Relaxed structures: Fm-3m Rh2P(100) on Fm-3m BaO(100)

5 cells of Rh2P(100) on 5 of BaO(100), with [03-1] along [01-3]; the film is strained by +0.3% and +0.3% in the plane and +0.0% along its normal. The learned potential PET-MAD placed the film on the substrate, for up to three pairs of terminations. DFT then relaxed up to 6 Å on each side of the interface, with the rest of the substrate held and the rest of the film rigid, and the same atoms of each slab alone.

The interface (35 Ba, 35 O, 25 P and 50 Rh atoms), relaxed in r2SCAN+rVV10:
145
Lattice="3.9007 7.8013 0 -7.8013 3.9007 0 0 0 44.8" pbc="T T F"
Ba -3.901 3.9 6.834
Ba 0 3.9 6.834
Ba -3.901 7.8 6.834
Ba -0.001 7.8 6.834
Ba 3.9 7.8 6.834
O -1.955 1.942 6.972
O -5.856 5.843 6.972
O -1.955 5.843 6.972
O 1.946 5.843 6.972
O -1.955 9.743 6.972
O -0.007 0.004 9.506
O -3.908 3.905 9.506
O -0.007 3.905 9.506
O -3.908 7.806 9.506
O -0.007 7.806 9.506
Ba -1.947 1.954 9.564
Ba -5.848 5.855 9.564
Ba -1.947 5.855 9.564
Ba 1.953 5.855 9.564
Ba -1.947 9.755 9.564
Ba 0 0 12.344
O -1.95 1.95 12.344
Ba -3.901 3.901 12.344
Ba 0 3.901 12.344
O -5.851 5.851 12.344
O -1.95 5.851 12.344
O 1.95 5.851 12.344
Ba -3.901 7.801 12.344
Ba 0 7.801 12.344
O -1.95 9.752 12.344
O 0 0 15.102
Ba -1.95 1.95 15.102
O -3.901 3.901 15.102
O 0 3.901 15.102
Ba -5.851 5.851 15.102
Ba -1.95 5.851 15.102
Ba 1.95 5.851 15.102
O -3.901 7.801 15.102
O 0 7.801 15.102
Ba -1.95 9.752 15.102
Ba 0 0 17.861
O -1.95 1.95 17.861
Ba -3.901 3.901 17.861
Ba 0 3.901 17.861
O -5.851 5.851 17.861
O -1.95 5.851 17.861
O 1.95 5.851 17.861
Ba -3.901 7.801 17.861
Ba 0 7.801 17.861
O -1.95 9.752 17.861
O -3.859 3.879 20.599
Ba -5.859 5.838 20.56
Ba 1.943 5.86 20.597
O 0.022 7.771 20.555
O -3.896 7.863 20.572
Ba -1.923 9.752 20.648
O -3.933 11.634 20.637
Ba -1.956 1.933 20.671
O -0.021 3.95 20.688
Ba -1.948 5.858 20.651
O -5.801 5.864 23.043
Ba -3.875 3.951 23.345
Ba -3.939 7.814 23.282
O -2.005 1.856 23.404
Ba 0.014 3.805 23.414
Ba -7.716 3.924 23.393
O -2.008 5.975 23.441
Ba -0.027 7.785 23.396
O -1.885 9.731 23.402
O 1.974 5.883 23.851
Rh -1.693 9.523 25.594
Rh -2.426 1.377 25.694
Rh -2.031 6.558 25.671
Rh 0.821 6.126 25.831
Rh -4.476 9.671 25.829
Rh 0.278 3.391 26.037
Rh -2.367 3.983 25.997
Rh -5.07 4.378 25.985
Rh -4.772 6.97 25.975
Rh 0.12 0.645 26.063
P -3.954 2.643 27.015
P -3.075 8.244 26.979
P -0.802 5.201 27.167
P 2.234 7.456 27.155
P -6.255 5.892 27.356
Rh -1.603 9.429 28.434
Rh 0.732 6.332 28.54
Rh -1.994 6.722 28.469
Rh 1.136 9.06 28.482
Rh -4.308 9.838 28.505
Rh -0.052 0.87 28.629
Rh 0.362 3.615 28.621
Rh -2.375 3.981 28.584
Rh -5.089 4.331 28.601
Rh -4.691 7.116 28.586
P -1.226 2.439 29.933
P 1.94 4.793 29.92
P -3.528 5.551 29.915
P -0.439 7.903 29.887
P -2.764 10.982 29.913
Rh -0.033 0.874 31.275
Rh 0.357 3.604 31.275
Rh -2.373 3.994 31.275
Rh -5.104 4.384 31.275
Rh 0.747 6.335 31.275
Rh -1.983 6.725 31.275
Rh -4.713 7.115 31.275
Rh 1.137 9.065 31.275
Rh -1.593 9.455 31.275
Rh -4.323 9.845 31.275
P -3.933 2.824 32.65
P -0.813 5.165 32.65
P -6.274 5.945 32.65
P 2.308 7.505 32.65
P -3.153 8.285 32.65
Rh -0.034 0.871 34.01
Rh 0.357 3.603 34.009
Rh -2.374 3.992 34.01
Rh -5.104 4.383 34.009
Rh 0.747 6.332 34.01
Rh -1.984 6.723 34.009
Rh -4.714 7.112 34.01
Rh 1.137 9.063 34.009
Rh -1.594 9.453 34.01
Rh -4.324 9.844 34.009
P -1.203 2.433 35.367
P 1.917 4.773 35.367
P -3.544 5.553 35.367
P -0.423 7.894 35.367
P -2.764 11.014 35.367
Rh -0.032 0.873 36.753
Rh 0.357 3.603 36.753
Rh -2.373 3.994 36.753
Rh -5.104 4.383 36.753
Rh 0.748 6.334 36.753
Rh -1.984 6.723 36.753
Rh -4.713 7.114 36.753
Rh 1.137 9.063 36.753
Rh -1.592 9.455 36.753
Rh -4.324 9.844 36.753
P -3.933 2.823 37.951
P -0.812 5.163 37.951
P -6.273 5.943 37.951
P 2.308 7.504 37.951
P -3.153 8.284 37.951

The strained slab of Fm-3m Rh2P(100) alone (25 P and 50 Rh atoms), relaxed in r2SCAN+rVV10:
75
Lattice="3.9007 7.8013 0 -7.8013 3.9007 0 0 0 25.6" pbc="T T F"
Rh -0.027 0.877 6.761
Rh 0.364 3.606 6.761
Rh -2.366 3.995 6.761
Rh -5.098 4.386 6.761
Rh 0.753 6.338 6.761
Rh -1.978 6.725 6.761
Rh -4.708 7.117 6.761
Rh 1.143 9.066 6.761
Rh -1.586 9.456 6.761
Rh -4.317 9.847 6.761
P -3.927 2.826 8.013
P -0.806 5.166 8.013
P -6.267 5.946 8.014
P 2.314 7.506 8.013
P -3.147 8.287 8.013
Rh -0.026 0.875 9.421
Rh 0.364 3.605 9.421
Rh -2.367 3.995 9.421
Rh -5.097 4.385 9.421
Rh 0.754 6.336 9.421
Rh -1.977 6.726 9.421
Rh -4.707 7.116 9.421
Rh 1.144 9.066 9.421
Rh -1.587 9.456 9.421
Rh -4.317 9.846 9.421
P -1.197 2.435 10.78
P 1.924 4.775 10.78
P -3.537 5.555 10.78
P -0.416 7.896 10.779
P -2.757 11.016 10.779
Rh -0.027 0.874 12.139
Rh 0.364 3.605 12.139
Rh -2.367 3.995 12.139
Rh -5.097 4.385 12.139
Rh 0.754 6.335 12.139
Rh -1.977 6.725 12.139
Rh -4.707 7.115 12.139
Rh 1.144 9.066 12.139
Rh -1.587 9.456 12.139
Rh -4.317 9.846 12.139
P -3.927 2.825 13.514
P -0.807 5.165 13.514
P -6.268 5.945 13.514
P 2.314 7.505 13.514
P -3.147 8.286 13.514
Rh -0.027 0.872 14.874
Rh 0.363 3.603 14.874
Rh -2.368 3.992 14.874
Rh -5.098 4.383 14.874
Rh 0.753 6.333 14.874
Rh -1.978 6.723 14.874
Rh -4.708 7.113 14.874
Rh 1.143 9.064 14.874
Rh -1.588 9.453 14.874
Rh -4.318 9.844 14.874
P -1.197 2.433 16.231
P 1.923 4.774 16.231
P -3.538 5.554 16.231
P -0.417 7.894 16.231
P -2.757 11.015 16.231
Rh -0.026 0.873 17.618
Rh 0.363 3.603 17.618
Rh -2.366 3.994 17.618
Rh -5.098 4.383 17.618
Rh 0.754 6.334 17.618
Rh -1.977 6.724 17.618
Rh -4.707 7.115 17.618
Rh 1.143 9.064 17.618
Rh -1.586 9.455 17.618
Rh -4.318 9.844 17.618
P -3.927 2.823 18.815
P -0.806 5.163 18.815
P -6.267 5.944 18.815
P 2.314 7.504 18.815
P -3.147 8.284 18.815

The interface (35 Ba, 35 O, 25 P and 50 Rh atoms), relaxed in r2SCAN+rVV10:
145
Lattice="3.9007 7.8013 0 -7.8013 3.9007 0 0 0 44.8" pbc="T T F"
Ba -3.901 3.9 6.523
Ba 0 3.9 6.523
Ba -3.901 7.8 6.523
Ba -0.001 7.8 6.523
Ba 3.9 7.8 6.523
O -1.955 1.942 6.661
O -5.856 5.843 6.661
O -1.955 5.843 6.661
O 1.946 5.843 6.661
O -1.955 9.743 6.661
O -0.007 0.004 9.195
O -3.908 3.905 9.195
O -0.007 3.905 9.195
O -3.908 7.806 9.195
O -0.007 7.806 9.195
Ba -1.947 1.954 9.253
Ba -5.848 5.855 9.253
Ba -1.947 5.855 9.253
Ba 1.953 5.855 9.253
Ba -1.947 9.755 9.253
Ba 0 0 12.033
O -1.95 1.95 12.033
Ba -3.901 3.901 12.033
Ba 0 3.901 12.033
O -5.851 5.851 12.033
O -1.95 5.851 12.033
O 1.95 5.851 12.033
Ba -3.901 7.801 12.033
Ba 0 7.801 12.033
O -1.95 9.752 12.033
O 0 0 14.791
Ba -1.95 1.95 14.791
O -3.901 3.901 14.791
O 0 3.901 14.791
Ba -5.851 5.851 14.791
Ba -1.95 5.851 14.791
Ba 1.95 5.851 14.791
O -3.901 7.801 14.791
O 0 7.801 14.791
Ba -1.95 9.752 14.791
Ba 0 0 17.55
O -1.95 1.95 17.55
Ba -3.901 3.901 17.55
Ba 0 3.901 17.55
O -5.851 5.851 17.55
O -1.95 5.851 17.55
O 1.95 5.851 17.55
Ba -3.901 7.801 17.55
Ba 0 7.801 17.55
O -1.95 9.752 17.55
Ba -5.852 5.821 20.33
Ba -1.934 5.849 20.338
Ba 1.936 5.89 20.334
Ba -1.914 9.766 20.348
Ba -1.972 1.942 20.358
O -7.798 3.9 20.385
O -3.893 3.915 20.38
O 0.02 3.896 20.39
O -3.911 7.807 20.376
O -0.003 7.801 20.363
O -1.956 1.962 22.907
O -5.858 5.825 22.914
O -1.941 5.857 22.893
O 1.95 5.893 22.911
O -1.934 9.748 22.9
Ba -3.905 7.829 23.008
Ba 0.017 3.868 23.077
Ba -3.86 3.923 23.206
Ba -0.027 7.808 23.245
Ba -3.902 11.693 23.154
P -4.095 2.113 26.141
P -6.414 5.261 26.113
P 2.141 6.783 26.115
P -1 4.474 26.169
P -3.289 7.579 26.197
Rh -0.189 0.173 27.298
Rh 0.201 2.898 27.318
Rh -2.538 3.288 27.34
Rh -5.265 3.69 27.318
Rh 0.587 5.631 27.331
Rh -4.872 6.413 27.34
Rh 0.985 8.352 27.321
Rh -4.484 9.149 27.332
Rh -2.141 6.022 27.373
Rh -1.744 8.757 27.355
P -1.355 1.727 28.733
P 1.758 4.072 28.744
P -2.926 10.321 28.739
P -3.711 4.848 28.758
P -0.571 7.193 28.76
Rh -0.191 0.172 30.086
Rh 0.197 2.902 30.093
Rh -2.532 3.289 30.1
Rh -5.264 3.679 30.095
Rh 0.592 5.632 30.101
Rh -2.141 6.021 30.113
Rh -4.875 6.412 30.104
Rh 0.983 8.365 30.094
Rh -1.749 8.754 30.106
Rh -4.48 9.144 30.099
P -4.091 2.121 31.468
P -0.971 4.462 31.468
P -6.432 5.242 31.468
P 2.15 6.802 31.468
P -3.311 7.582 31.468
Rh -0.191 0.171 32.843
Rh 0.199 2.901 32.843
Rh -2.531 3.292 32.843
Rh -5.262 3.682 32.843
Rh 0.589 5.632 32.843
Rh -2.141 6.022 32.843
Rh -4.872 6.412 32.843
Rh 0.98 8.362 32.843
Rh -1.751 8.752 32.843
Rh -4.481 9.143 32.843
P -1.361 1.733 34.211
P 1.76 4.073 34.211
P -3.701 4.853 34.211
P -0.581 7.194 34.211
P -2.921 10.314 34.211
Rh -0.19 0.172 35.559
Rh 0.2 2.902 35.559
Rh -2.53 3.293 35.559
Rh -5.261 3.682 35.559
Rh 0.59 5.633 35.559
Rh -2.141 6.023 35.559
Rh -4.871 6.414 35.559
Rh 0.98 8.363 35.559
Rh -1.75 8.754 35.559
Rh -4.481 9.143 35.559
P -4.087 2.127 36.969
P -0.966 4.467 36.969
P -6.427 5.248 36.969
P 2.154 6.808 36.969
P -3.307 7.588 36.969
Rh -0.186 0.176 38.199
Rh 0.202 2.903 38.199
Rh -2.527 3.297 38.199
Rh -5.259 3.683 38.199
Rh 0.594 5.637 38.199
Rh -2.139 6.023 38.199
Rh -4.867 6.417 38.199
Rh 0.982 8.364 38.199
Rh -1.746 8.758 38.199
Rh -4.479 9.144 38.199

The strained slab of Fm-3m Rh2P(100) alone (25 P and 50 Rh atoms), relaxed in r2SCAN+rVV10:
75
Lattice="3.9007 7.8013 0 -7.8013 3.9007 0 0 0 25.6" pbc="T T F"
P -4.092 2.121 6.779
P -0.972 4.462 6.779
P -6.433 5.242 6.779
P 2.148 6.802 6.779
P -3.312 7.582 6.779
Rh -0.192 0.171 7.953
Rh 0.198 2.901 7.953
Rh -2.532 3.292 7.953
Rh -5.263 3.681 7.953
Rh 0.588 5.632 7.953
Rh -2.142 6.022 7.953
Rh -4.873 6.412 7.953
Rh 0.978 8.362 7.953
Rh -1.752 8.752 7.953
Rh -4.483 9.142 7.953
P -1.362 1.731 9.366
P 1.759 4.072 9.366
P -3.703 4.852 9.366
P -0.582 7.192 9.366
P -2.922 10.313 9.366
Rh -0.192 0.171 10.716
Rh 0.198 2.901 10.716
Rh -2.532 3.291 10.716
Rh -5.263 3.681 10.716
Rh 0.588 5.632 10.716
Rh -2.142 6.022 10.716
Rh -4.873 6.412 10.716
Rh 0.978 8.362 10.716
Rh -1.752 8.752 10.716
Rh -4.482 9.142 10.716
P -4.093 2.121 12.085
P -0.972 4.462 12.085
P -6.433 5.242 12.085
P 2.149 6.802 12.085
P -3.312 7.582 12.085
Rh -0.192 0.171 13.46
Rh 0.198 2.901 13.46
Rh -2.532 3.292 13.46
Rh -5.263 3.682 13.46
Rh 0.588 5.632 13.46
Rh -2.142 6.022 13.46
Rh -4.873 6.412 13.46
Rh 0.978 8.362 13.46
Rh -1.752 8.752 13.46
Rh -4.483 9.143 13.46
P -1.362 1.733 14.828
P 1.759 4.073 14.828
P -3.702 4.854 14.828
P -0.582 7.194 14.828
P -2.922 10.314 14.828
Rh -0.191 0.173 16.175
Rh 0.198 2.902 16.177
Rh -2.532 3.293 16.175
Rh -5.263 3.682 16.177
Rh 0.589 5.633 16.175
Rh -2.142 6.023 16.177
Rh -4.872 6.414 16.175
Rh 0.979 8.363 16.177
Rh -1.751 8.754 16.175
Rh -4.482 9.143 16.177
P -4.088 2.127 17.586
P -0.967 4.468 17.586
P -6.428 5.248 17.586
P 2.153 6.808 17.586
P -3.308 7.588 17.586
Rh -0.187 0.176 18.816
Rh 0.201 2.903 18.816
Rh -2.528 3.297 18.816
Rh -5.26 3.683 18.816
Rh 0.593 5.637 18.816
Rh -2.14 6.023 18.816
Rh -4.868 6.417 18.816
Rh 0.981 8.364 18.816
Rh -1.748 8.758 18.816
Rh -4.48 9.144 18.816
